Relaxed surfaces of Ba2HfNb4O9 (P4/mmm)

Miller indices refer to the conventional cell with roughly a = 4.2 Å, c = 12.4 Å. A slab's termination, or an adsorbate's site, needn't be the most stable one. Unless it was free, the lattice is the bulk crystal's, which may come from another functional.

A (001) slab (2 Ba, 1 Hf, 4 Nb and 9 O atoms), relaxed in r2SCAN with the first 5 atoms held:
16
Lattice="4.1865 0 0 0 4.1865 0 0 0 26.1924" pbc="T T F"
Nb 0 0 12.034
O 2.093 0 12.124
O 0 2.093 12.124
O 0 0 14.135
Ba 2.093 2.093 14.145
O 2.093 0 7.931
O 0 2.093 7.931
Nb 0 0 8.029
Nb 2.093 0 9.984
Nb 0 2.093 9.984
O 2.093 2.093 10.038
O 2.093 0 16.243
O 0 2.093 16.243
Hf 0 0 16.261
Ba 2.093 2.093 18.175
O 0 0 18.294

A (100) slab (6 Ba, 3 Hf, 12 Nb and 27 O atoms), relaxed in r2SCAN with the first 16 atoms held:
48
Lattice="4.1865 0 0 0 12.4032 0 0 0 26.2663" pbc="T T F"
Hf 0 0 12.087
O 2.093 0 12.087
O 0 2.079 12.087
O 2.093 4.09 12.087
Nb 0 4.18 12.087
Nb 2.093 6.202 12.087
Nb 0 8.223 12.087
O 2.093 8.314 12.087
O 0 10.324 12.087
O 0 0 14.18
Ba 2.093 2.069 14.18
O 0 4.09 14.18
Nb 0 6.202 14.18
O 2.093 6.202 14.18
O 0 8.314 14.18
Ba 2.093 10.334 14.18
O 2.093 4.124 7.702
O 2.093 8.28 7.702
Nb 2.093 6.202 7.935
Hf 0 0 8.025
O 2.093 0 7.976
O 0 2.079 8.006
Nb 0 4.141 7.96
Nb 0 8.262 7.96
O 0 10.325 8.006
Ba 2.093 2.073 9.941
O 0 4.089 9.944
Nb 0 6.202 9.891
O 2.093 6.202 9.947
O 0 8.314 9.944
Ba 2.093 10.33 9.941
O 0 0 9.981
O 2.093 4.085 16.247
O 2.093 8.318 16.247
Hf 0 0 16.346
O 2.093 0 16.286
O 0 2.086 16.326
Nb 0 4.202 16.332
Nb 2.093 6.202 16.346
Nb 0 8.201 16.332
O 0 10.317 16.326
Ba 2.093 2.106 18.235
Ba 2.093 10.297 18.235
O 0 4.089 18.328
Nb 0 6.202 18.276
O 0 8.314 18.328
O 0 0 18.367
O 2.093 6.202 18.397
